Relaxed structures: Cmce BaSiN2(010) on Fm-3m LaN(100)

2 cells of BaSiN2(010) on 6 of LaN(100), with [001] along [011]; the film is strained by +0.2% and −1.2% in the plane and +0.7% along its normal. The learned potential PET-MAD placed the film on the substrate, for up to three pairs of terminations. DFT then relaxed up to 6 Å on each side of the interface, with the rest of the substrate held and the rest of the film rigid, and the same atoms of each slab alone.

The strained slab of Cmce BaSiN2(010) alone (32 Ba, 64 N and 32 Si atoms), relaxed in r2SCAN+rVV10:
128
Lattice="7.4812 0 0 0 11.2218 0 0 0 34.56" pbc="T T F"
Ba 2.247 1.425 6.883
Ba 5.241 4.231 6.883
Ba 2.247 7.036 6.883
Ba 5.241 9.842 6.883
N 0.003 0.023 7.618
N 4.949 1.426 7.551
N 0.003 2.828 7.616
N 2.538 4.229 7.551
N 0.003 5.634 7.618
N 4.949 7.037 7.551
N 0.003 8.439 7.616
N 2.538 9.84 7.551
Si 6.631 1.426 8.104
Si 0.856 4.23 8.104
Si 6.631 7.037 8.104
Si 0.856 9.841 8.104
Si 4.551 1.425 9.283
Si 2.936 4.23 9.283
Si 4.551 7.036 9.283
Si 2.936 9.841 9.283
N 3.744 0.022 9.848
N 6.221 1.426 9.842
N 1.267 4.23 9.842
N 3.744 5.633 9.848
N 6.221 7.037 9.842
N 1.267 9.841 9.842
N 3.743 2.827 9.852
N 3.743 8.438 9.852
Ba 1.362 1.421 10.6
Ba 6.125 4.234 10.6
Ba 1.362 7.032 10.6
Ba 6.125 9.844 10.6
Ba 5.113 1.434 12.523
Ba 2.372 4.22 12.523
Ba 5.113 7.045 12.523
Ba 2.372 9.83 12.523
N 0.001 0.023 13.29
N 2.493 1.426 13.269
N 0.003 2.829 13.288
N 4.991 4.224 13.267
N 0.001 5.634 13.29
N 2.493 7.037 13.269
N 0.003 8.439 13.288
N 4.991 9.835 13.267
Si 0.818 1.425 13.848
Si 6.666 4.231 13.846
Si 0.818 7.036 13.848
Si 6.666 9.842 13.846
Si 2.925 1.426 14.989
Si 4.558 4.23 14.989
Si 2.925 7.037 14.989
Si 4.558 9.841 14.989
N 3.742 0.022 15.546
N 3.742 2.828 15.549
N 3.742 5.633 15.546
N 3.742 8.438 15.549
N 1.252 1.423 15.568
N 6.233 4.232 15.566
N 1.252 7.034 15.568
N 6.233 9.843 15.566
Ba 6.112 1.416 16.312
Ba 1.371 4.247 16.312
Ba 6.112 7.027 16.312
Ba 1.371 9.858 16.312
Ba 2.372 1.414 18.248
Ba 5.113 4.24 18.247
Ba 2.372 7.025 18.248
Ba 5.113 9.851 18.247
N 0.003 0.023 19.013
N 4.991 1.418 18.992
N 0.001 2.829 19.014
N 2.493 4.232 18.993
N 0.003 5.634 19.013
N 4.991 7.029 18.992
N 0.001 8.44 19.014
N 2.493 9.843 18.993
Si 6.666 1.426 19.571
Si 0.818 4.231 19.573
Si 6.666 7.037 19.571
Si 0.818 9.842 19.573
Si 4.558 1.424 20.714
Si 2.925 4.232 20.713
Si 4.558 7.035 20.714
Si 2.925 9.842 20.713
N 3.742 0.022 21.273
N 6.233 1.427 21.291
N 3.742 2.828 21.271
N 1.252 4.228 21.293
N 3.742 5.633 21.273
N 6.233 7.038 21.291
N 3.742 8.439 21.271
N 1.252 9.839 21.293
Ba 1.371 1.441 22.037
Ba 6.112 4.221 22.037
Ba 1.371 7.052 22.037
Ba 6.112 9.832 22.037
Ba 5.1 1.425 23.97
Ba 2.395 4.236 23.971
Ba 5.1 7.036 23.97
Ba 2.395 9.847 23.971
N 0.009 0.024 24.699
N 2.483 1.43 24.724
N 0.004 2.828 24.695
N 5.012 4.234 24.723
N 0.009 5.635 24.699
N 2.483 7.04 24.724
N 0.004 8.439 24.695
N 5.012 9.844 24.723
Si 0.808 1.428 25.277
Si 6.688 4.233 25.276
Si 0.808 7.039 25.277
Si 6.688 9.844 25.276
Si 2.89 1.428 26.459
Si 4.605 4.232 26.459
Si 2.89 7.039 26.459
Si 4.605 9.843 26.459
N 3.747 0.023 26.953
N 1.201 1.428 27.01
N 3.748 2.829 26.956
N 6.294 4.231 27.008
N 3.747 5.634 26.953
N 1.201 7.039 27.01
N 3.748 8.44 26.956
N 6.294 9.842 27.008
Ba 5.982 1.427 27.756
Ba 1.519 4.232 27.764
Ba 5.982 7.038 27.756
Ba 1.519 9.843 27.764
